Relaxed structures from a DFT study of a Si dangling bond (backed by three N) near the interface of Si3N4 on the polar faces of Al0.25Ga0.75N

They can include metastable forms and reference structures, such as a clean host or a free molecule. Learned potentials proposed many of the starting structures, and made any amorphous part.

A reaction's end (Al20ClGa55H21N146Si50, net moment 1 μB), relaxed in HSE06:
293
Lattice="11.4786 0 0 -0.4415 11.4701 0 -0.3003 -0.2072 23.7841" pbc="T T T"
H 5.258 8.201 0.042
H 7.356 10.333 0.051
N 0.025 6.626 0.526
N 9.157 4.402 0.676
N 10.078 1.233 0.794
N 6.947 1.99 0.834
N 3.803 2.72 0.806
N 0.743 3.509 0.82
N 6.079 4.996 0.788
N 4.281 11.08 0.759
N 3.07 5.808 0.871
N 8.268 7.38 0.925
N 2.093 8.914 0.869
N 10.515 9.704 0.873
N 1.602 0.43 1.003
N 5.206 8.101 1.051
N 7.449 10.423 1.051
Ga 8.71 2.469 1.311
Ga 10.104 7.872 1.327
Ga 6.516 0.274 1.431
Ga 3.335 0.891 1.431
Al 0.324 1.663 1.393
Ga 5.649 3.164 1.444
Ga 10.927 4.847 1.382
Ga 7.843 5.57 1.447
Ga 1.703 7.101 1.41
Al 0.788 10.208 1.446
Al 9.209 11.004 1.431
Ga 2.523 4.016 1.47
Al 4.804 6.295 1.454
Ga 6.983 8.653 1.599
Ga 3.856 9.381 1.554
N 0.348 1.767 3.321
N 8.738 2.534 3.331
N 10.941 4.841 3.303
N 10.087 7.833 3.298
N 9.193 10.916 3.332
N 6.501 0.203 3.391
N 3.474 0.965 3.385
N 5.624 3.322 3.385
N 2.558 4.084 3.386
N 7.797 5.555 3.371
N 4.77 6.314 3.354
N 1.732 7.096 3.36
N 0.834 10.069 3.352
N 6.929 8.61 3.499
N 3.861 9.339 3.466
Ga 1.666 0.45 3.927
Ga 10.069 1.252 3.956
Ga 6.967 2.011 3.963
Ga 3.875 2.756 4.005
Ga 0.776 3.525 3.981
Ga 9.174 4.292 3.974
Al 6.064 5.054 3.981
Al 3.019 5.826 3.982
Ga -0.062 6.596 3.994
Ga 8.316 7.34 3.996
Al 5.186 8.083 4.02
Al 2.112 8.86 4.021
Ga 10.522 9.638 3.965
Ga 7.422 10.436 4.018
Ga 4.323 11.161 4.062
N 1.681 0.456 5.902
N 10.08 1.229 5.916
N 6.96 1.957 5.93
N 3.868 2.754 5.939
N 0.763 3.55 5.929
N 9.238 4.309 5.92
N 6.087 5.047 5.862
N 2.981 5.84 5.873
N -0.042 6.556 5.94
N 8.323 7.358 5.928
N 5.171 8.12 5.897
N 2.143 8.842 5.912
N 10.522 9.643 5.91
N 7.396 10.455 5.959
N 4.348 11.132 6.006
Ga 8.744 2.499 6.52
Ga 5.646 3.261 6.544
Ga 2.548 4.046 6.548
Al 10.969 4.802 6.535
Ga 7.857 5.559 6.509
Ga 4.762 6.321 6.535
Al 1.701 7.093 6.512
Ga 10.1 7.869 6.548
Ga 6.958 8.64 6.516
Al 3.877 9.362 6.53
Al 6.526 0.213 6.559
Ga 3.432 0.963 6.579
Ga 0.369 1.735 6.562
Ga 0.815 10.146 6.564
Ga 9.195 10.917 6.555
N 10.984 4.788 8.425
N 7.814 5.551 8.439
N 1.716 7.09 8.39
N 3.913 9.324 8.416
N 6.523 0.214 8.454
N 3.412 1 8.534
N 0.409 1.699 8.531
N 8.746 2.502 8.46
N 5.617 3.285 8.496
N 2.601 4.005 8.495
N 4.817 6.313 8.483
N 10.098 7.904 8.484
N 6.935 8.62 8.455
N 0.839 10.188 8.53
N 9.203 10.911 8.503
Ga 9.189 4.309 9.03
Ga -0.048 6.598 9.034
Ga 8.304 7.355 9.021
Al 5.215 8.088 9.035
Ga 10.078 1.233 9.109
Ga 6.97 1.999 9.094
Al 3.889 2.754 9.113
Ga 0.832 3.511 9.139
Al 6.098 5.03 9.059
Ga 3.013 5.812 9.098
Ga 2.147 8.853 9.114
Ga 7.419 10.405 9.088
Ga 4.298 11.129 9.072
Al 1.707 0.452 9.175
Ga 10.551 9.691 9.196
N 9.193 4.314 10.948
N 6.126 4.996 10.946
N 8.341 7.376 10.925
N 5.211 8.082 10.916
N 10.064 1.293 11.047
N 3.9 2.759 11.005
N 2.964 5.838 11.037
N -0.019 6.636 10.951
N 7.429 10.407 11.045
N 4.259 11.042 11.008
N 1.682 0.449 11.093
N 7.034 1.979 11.057
N 0.817 3.493 11.13
N 2.179 8.798 11.071
N 10.556 9.751 11.208
Ga 10.965 4.861 11.527
Ga 6.463 0.165 11.582
Al 0.347 1.705 11.646
Al 8.782 2.579 11.566
Ga 5.667 3.224 11.627
Ga 7.859 5.616 11.584
Ga 4.782 6.27 11.554
Ga 10.098 7.896 11.599
Ga 6.984 8.593 11.561
Al 3.926 9.26 11.604
Ga 3.471 0.961 11.71
Al 1.669 7.066 11.671
Ga 2.604 4.054 11.779
Ga 9.129 11.025 11.753
Ga 0.945 10.109 11.857
H 0.22 1.509 13.222
H 3.71 1.119 13.287
N 6.105 0.027 13.413
N 8.939 2.95 13.365
N 10.802 5.192 13.449
N 5.023 6.102 13.443
N 6.991 8.273 13.443
N 8.083 5.764 13.495
N 1.399 7.145 13.539
N 9.999 7.804 13.486
N 4.072 8.678 13.544
N 2.966 4.281 13.645
N 5.588 3.137 13.718
N 9.03 0.001 13.784
N 1.609 9.82 13.777
H 6.56 3.392 13.925
H -0.011 4.529 13.871
Si 9.158 4.561 13.925
H 4.271 9.61 13.94
Si 8.405 7.406 13.999
Si 5.503 7.609 14.033
Si -0.207 6.833 14.105
Si 4.568 4.65 14.199
H 0.471 2.656 14.284
Si 2.398 8.333 14.297
H 9.333 10.981 14.333
Si 5.629 1.357 14.444
Si 8.855 1.725 14.54
Si 6.968 11.195 14.469
N 0.579 3.387 14.995
N 7.282 1.39 15.134
Si 2.196 3.906 15.111
Si 0.937 10.6 15.065
N 1.568 0.803 15.32
N 10.709 10.643 15.452
N 9.216 4.306 15.591
N 10.13 1.837 15.711
N 3.4 2.75 15.685
N 5.706 7.658 15.741
N 8.478 7.853 15.7
N 4.684 0.483 15.752
N 6.6 10.182 15.763
N 4.729 4.842 15.923
N -0.372 6.787 15.852
Si 10.638 3.455 16.009
N 2.821 8.041 15.985
Si -0.064 0.804 16.052
Si 3.049 1.187 16.11
H 9.061 5.1 16.196
N 1.964 5.254 16.234
Si 7.053 8.598 16.269
Si 9.822 7.583 16.733
Si 4.386 7.939 16.725
N 1.303 10.023 16.704
Si 4.567 3.352 16.817
Si 5.287 10.873 16.756
H 6.442 2.058 16.903
Si 3.462 5.398 17.024
Si 0.509 5.753 16.988
Si -0.354 10.201 17.085
N 4.249 9.587 17.34
N 11.087 4.23 17.442
Si 2.519 9.166 17.417
N 5.722 2.371 17.559
N 2.605 1.37 17.749
H 6.83 6.061 17.675
N -0.12 0.324 17.755
N 10.328 8.919 17.754
N 9.418 6.436 17.929
N 4.065 6.706 17.917
N 6.863 0.128 18.004
N 3.533 4.016 18.032
N 7.116 8.793 17.976
H 2.051 0.635 18.159
H 8.758 2.188 18.304
N 0.618 6.744 18.425
Si 7.944 6.009 18.637
Si 7.403 10.382 18.706
N 9.63 2.231 18.82
Si 2.715 2.743 18.757
Si 10.071 3.903 18.869
Si 5.934 1.285 18.987
Si 10.383 0.73 19.14
N 8.375 4.454 19.201
Si 10.583 6.518 19.216
N 2.118 8.849 19.153
N 9.014 10.699 19.276
Si 6.533 8.159 19.523
Si 10.133 9.318 19.455
Si 4.298 6.298 19.627
N 5.02 -0.063 19.791
N 1.363 3.07 19.78
Si 1.619 7.273 19.761
N 3.851 2.283 19.941
N 10.951 4.976 19.919
N 5.446 4.884 19.955
N 4.907 7.989 19.992
N 2.59 5.881 20.111
N 7.504 6.882 20.078
N 9.91 7.79 20.149
N 6.427 2.479 20.212
N 6.691 9.772 20.157
N 2.181 0.321 20.305
Si 7.113 4.058 20.263
Si 1.154 4.668 20.448
N -0.008 9.904 20.418
Si 1.735 10.069 20.391
Si 3.803 0.724 20.625
Si 4.919 3.361 20.572
Si 4.82 9.752 20.616
N 11.032 1.014 20.75
Si 1.155 1.614 20.804
H -0.354 10.763 20.864
Si 8.703 7.378 21.303
H 0.162 8.217 21.346
N 0.703 7.353 21.389
N 3.161 9.879 21.487
Si 7.301 10.089 21.771
N 8.466 0.229 22.036
N 7.341 4.307 22.033
N 4.521 3.6 22.248
N 0.801 4.814 22.185
N 9.544 6.008 22.194
N 8.216 8.724 22.185
N 5.551 10.138 22.239
H 7.684 0.849 22.256
N 4.079 0.92 22.311
Si 10.003 1.14 22.33
N 1.676 2.283 22.335
Cl 5.189 6.514 22.344
N 10.118 3.004 22.379
Si -0.177 6.219 22.464
Si 8.97 4.367 22.682
Si 5.8 4.598 22.839
Si 4.063 10.806 22.782
Si 3.403 2.373 22.86
Si 0.35 3.297 22.864
H 2.729 5.57 23.634
H 1.865 8.714 23.633
H 10.146 9.529 23.635
H 7.907 7.359 23.7

A reaction's end (Al20ClGa55H20N146Si50), relaxed in HSE06:
292
Lattice="11.4786 0 0 -0.4415 11.4701 0 -0.3003 -0.2072 23.7841" pbc="T T T"
H 5.264 8.157 0.049
H 7.323 10.271 0.025
N 10.199 1.205 0.475
N 0.041 6.634 0.529
N 9.177 4.411 0.675
N 6.992 1.978 0.804
N 3.835 2.712 0.827
N 0.757 3.525 0.832
N 6.103 4.993 0.795
N 10.562 9.683 0.832
N 4.304 11.075 0.765
N 8.298 7.377 0.932
N 2.124 8.907 0.864
N 1.636 0.417 0.96
N 3.105 5.809 0.986
N 7.479 10.416 1.01
N 5.235 8.091 1.062
Ga 8.746 2.497 1.246
Ga 10.139 7.859 1.335
Al 9.254 10.974 1.324
Ga 6.541 0.264 1.416
Ga 3.364 0.892 1.435
Al 0.407 1.682 1.357
Ga 5.682 3.164 1.435
Ga 10.958 4.875 1.391
Ga 1.79 7.055 1.38
Al 0.834 10.192 1.431
Ga 2.584 4.094 1.46
Ga 7.847 5.574 1.458
Al 4.768 6.28 1.471
Ga 7.002 8.642 1.599
Ga 3.881 9.361 1.554
N 9.228 10.941 3.242
N 0.359 1.759 3.273
N 8.793 2.517 3.255
N 10.966 4.848 3.306
N 10.104 7.841 3.297
N 0.858 10.079 3.337
N 6.528 0.203 3.37
N 3.495 0.957 3.384
N 5.661 3.315 3.377
N 2.576 4.053 3.408
N 7.829 5.547 3.377
N 4.83 6.323 3.395
N 1.733 7.117 3.379
N 6.962 8.618 3.497
N 3.886 9.337 3.469
Ga 1.687 0.449 3.92
Ga 10.101 1.245 3.945
Ga 7.003 2.007 3.937
Al 3.042 5.829 3.923
Ga 10.545 9.648 3.937
Ga 3.898 2.754 4
Ga 0.804 3.522 3.966
Ga 9.207 4.286 3.955
Al 6.09 5.054 3.988
Ga -0.032 6.608 3.996
Ga 8.339 7.34 3.997
Al 5.215 8.081 4.026
Al 2.131 8.857 4.017
Ga 7.457 10.443 3.988
Ga 4.347 11.154 4.054
N 1.694 0.462 5.894
N 10.099 1.228 5.897
N 6.99 1.957 5.907
N 3.894 2.75 5.938
N 0.775 3.545 5.921
N 9.254 4.298 5.904
N 6.11 5.04 5.87
N 2.998 5.843 5.852
N -0.032 6.557 5.945
N 8.339 7.357 5.929
N 5.192 8.128 5.905
N 2.158 8.852 5.913
N 10.534 9.651 5.887
N 7.423 10.46 5.935
N 4.37 11.135 6
Al 6.549 0.215 6.544
Ga 8.764 2.498 6.516
Ga 5.669 3.257 6.538
Ga 2.568 4.053 6.525
Al 10.984 4.801 6.526
Ga 7.876 5.555 6.505
Ga 4.773 6.319 6.519
Al 1.721 7.092 6.496
Ga 10.116 7.874 6.541
Ga 6.977 8.644 6.509
Al 3.893 9.366 6.527
Ga 9.213 10.918 6.55
Ga 3.451 0.966 6.572
Ga 0.386 1.739 6.559
Ga 0.829 10.149 6.554
N 6.537 0.217 8.444
N 10.992 4.789 8.421
N 7.828 5.551 8.438
N 1.726 7.094 8.384
N 3.922 9.329 8.416
N 3.422 1.001 8.53
N 0.417 1.7 8.528
N 8.758 2.501 8.457
N 5.631 3.282 8.493
N 2.61 4.007 8.484
N 4.827 6.314 8.477
N 10.107 7.911 8.48
N 6.946 8.626 8.453
N 0.845 10.192 8.524
N 9.213 10.915 8.499
Ga 9.2 4.309 9.031
Ga -0.038 6.601 9.027
Ga 8.314 7.358 9.017
Al 5.222 8.089 9.028
Ga 10.088 1.235 9.111
Ga 6.982 2 9.094
Al 3.897 2.758 9.104
Ga 0.843 3.515 9.132
Al 6.106 5.032 9.052
Ga 3.021 5.814 9.091
Ga 2.154 8.857 9.109
Ga 7.428 10.408 9.088
Ga 4.309 11.133 9.066
Al 1.716 0.454 9.17
Ga 10.56 9.694 9.194
N 6.127 5 10.944
N -0.019 6.639 10.948
N 8.342 7.38 10.924
N 5.21 8.084 10.915
N 3.902 2.764 11.002
N 9.195 4.312 10.953
N 2.963 5.841 11.035
N 7.43 10.411 11.049
N 4.263 11.046 11.004
N 1.686 0.452 11.091
N 10.067 1.295 11.052
N 7.038 1.982 11.062
N 0.818 3.495 11.127
N 2.176 8.806 11.075
N 10.556 9.755 11.21
Ga 10.967 4.864 11.526
Ga 6.464 0.168 11.586
Al 0.352 1.707 11.647
Al 8.786 2.579 11.577
Ga 5.668 3.229 11.627
Ga 7.86 5.618 11.58
Ga 4.781 6.271 11.554
Ga 10.097 7.899 11.599
Ga 6.982 8.594 11.561
Al 3.925 9.264 11.598
Ga 3.475 0.966 11.704
Al 1.667 7.071 11.672
Ga 2.602 4.057 11.776
Ga 9.13 11.027 11.755
Ga 0.941 10.116 11.864
H 0.233 1.502 13.224
H 3.714 1.124 13.286
N 6.092 0.03 13.417
N 8.944 2.947 13.381
N 6.974 8.272 13.446
N 10.794 5.199 13.451
N 8.075 5.766 13.493
N 5.005 6.101 13.451
N 1.385 7.157 13.541
N 9.986 7.811 13.489
N 4.052 8.687 13.548
N 5.568 3.14 13.726
N 2.944 4.277 13.651
N 9.018 0.008 13.803
N 1.567 9.833 13.807
H 6.537 3.395 13.943
H -0.021 4.534 13.875
Si 9.151 4.566 13.927
H 4.259 9.618 13.941
Si 8.391 7.407 13.999
Si 5.483 7.611 14.035
Si -0.22 6.84 14.108
Si 4.544 4.65 14.208
H 0.442 2.644 14.298
Si 2.376 8.348 14.305
Si 5.604 1.357 14.445
H 9.313 10.985 14.358
Si 6.952 11.203 14.477
Si 8.839 1.729 14.564
N 0.548 3.385 15
N 7.258 1.395 15.143
Si 2.167 3.902 15.113
Si 0.893 10.607 15.102
N 1.524 0.807 15.371
N 10.669 10.656 15.526
N 9.202 4.318 15.594
N 3.363 2.743 15.696
N 5.686 7.658 15.745
N 8.461 7.858 15.703
N 4.657 0.48 15.759
N 10.096 1.839 15.766
N 6.579 10.185 15.768
N 4.693 4.834 15.938
N -0.393 6.792 15.859
Si 10.614 3.46 16.02
N 2.798 8.049 15.992
Si -0.097 0.813 16.129
Si 3.021 1.183 16.135
H 9.04 5.109 16.201
N 1.933 5.254 16.235
Si 7.033 8.6 16.269
Si 9.801 7.588 16.74
Si 4.364 7.934 16.729
N 1.279 10.026 16.737
Si 4.522 3.346 16.833
Si 5.265 10.871 16.759
H 6.404 2.063 16.911
Si 3.424 5.393 17.036
Si 0.483 5.754 16.995
Si -0.369 10.204 17.144
Si 2.504 9.165 17.431
N 4.235 9.583 17.352
N 11.065 4.217 17.461
N 5.68 2.364 17.569
H 6.812 6.059 17.68
N 2.59 1.358 17.781
N 10.297 8.919 17.782
N -0.143 0.321 17.853
N 9.4 6.435 17.933
N 4.036 6.702 17.922
N 6.846 0.13 18.011
N 3.476 4.007 18.045
N 7.104 8.794 17.979
H 2.035 0.619 18.184
N 0.599 6.749 18.428
H 8.752 2.147 18.515
Si 7.928 6.002 18.64
Si 7.379 10.38 18.712
Si 2.663 2.733 18.788
Si 10.065 3.897 18.9
Si 5.909 1.281 18.989
N 9.653 2.217 18.976
N 8.358 4.44 19.196
Si 10.565 6.52 19.218
N 2.099 8.85 19.167
Si 10.371 0.693 19.271
N 8.983 10.685 19.344
Si 6.506 8.154 19.521
Si 10.106 9.303 19.48
Si 4.273 6.29 19.633
N 4.977 -0.053 19.789
N 1.291 3.034 19.819
Si 1.6 7.269 19.771
N 5.427 4.879 19.949
N 10.931 4.987 19.927
N 3.795 2.303 19.984
N 4.88 7.986 19.991
N 2.564 5.868 20.106
N 7.488 6.883 20.078
N 6.65 9.773 20.15
N 6.4 2.475 20.209
N 9.893 7.779 20.161
Si 7.095 4.053 20.266
N 2.136 0.321 20.351
N -0.028 9.892 20.432
Si 1.716 10.064 20.41
Si 1.125 4.665 20.459
Si 3.769 0.733 20.643
Si 4.898 3.364 20.583
Si 4.787 9.752 20.613
Si 1.129 1.603 20.9
N 10.991 0.94 20.997
H -0.384 10.701 20.952
Si 8.683 7.387 21.308
H 0.148 8.224 21.338
N 0.692 7.363 21.388
N 3.143 9.885 21.495
Si 7.263 10.1 21.753
N 8.374 0.284 22.016
N 7.345 4.3 22.03
N 0.774 4.832 22.175
N 9.536 6.032 22.206
N 8.212 8.761 22.165
N 5.53 10.143 22.231
H 7.568 0.833 22.329
N 4.062 0.923 22.324
N 4.538 3.603 22.26
Cl 5.275 6.536 22.332
Si 9.812 1.257 22.374
N 1.672 2.299 22.39
N 10.112 3.037 22.382
Si -0.171 6.242 22.484
Si 8.964 4.406 22.685
Si 4.05 10.81 22.792
Si 3.422 2.392 22.89
Si 0.374 3.353 22.892
Si 5.8 4.617 22.851
H 1.911 8.695 23.629
H 10.212 9.46 23.594
H 7.929 7.335 23.708
